Relaxed crystal structures

Ti4C3 (C2/m), relaxed in r2SCAN+rVV10:
{"group": "C2/m", "cell": {"a": 11.163, "b": 3.088, "c": 5.241, "beta": 117.34}, "sites": [["Ti", "4i", 0.1312, 0, 0.4592], ["Ti", "4i", 0.3714, 0, 0.0254], ["C", "2a", 0, 0, 0], ["C", "4i", 0.2625, 0, 0.2669]]}

YTaC2 (R-3m), relaxed in r2SCAN+rVV10:
{"group": "R-3m", "cell": {"a": 3.29, "c": 16.734}, "sites": [["Y", "3a", 0, 0, 0], ["Ta", "3b", 0, 0, 0.5], ["C", "6c", 0, 0, 0.2389]]}

ScTaC (Pmmn), relaxed in r2SCAN+rVV10:
{"group": "Pmmn", "origin": 2, "cell": {"a": 3.242, "b": 4.352, "c": 6.506}, "sites": [["Sc", "2a", 0.25, 0.25, 0.1361], ["Ta", "2a", 0.25, 0.25, 0.602], ["C", "2b", 0.25, 0.75, 0.6258]]}

ScTaC (P-3m1), relaxed in r2SCAN+rVV10:
{"group": "P-3m1", "cell": {"a": 3.177, "c": 10.486}, "sites": [["Sc", "2d", "1/3", "2/3", 0.1445], ["Ta", "2d", "1/3", "2/3", 0.6166], ["C", "2c", 0, 0, 0.2704]]}

ZrC (Fm-3m), relaxed in r2SCAN+rVV10:
{"group": "Fm-3m", "cell": {"a": 4.703}, "sites": [["Zr", "4a", 0, 0, 0], ["C", "4b", 0.5, 0.5, 0.5]]}

ScTaC (P3m1), relaxed in r2SCAN+rVV10:
{"group": "P3m1", "cell": {"a": 3.172, "c": 5.203}, "sites": [["C", "1a", 0, 0, 0], ["Sc", "1b", "1/3", "2/3", 0.263], ["Ta", "1c", "2/3", "1/3", 0.7826]]}
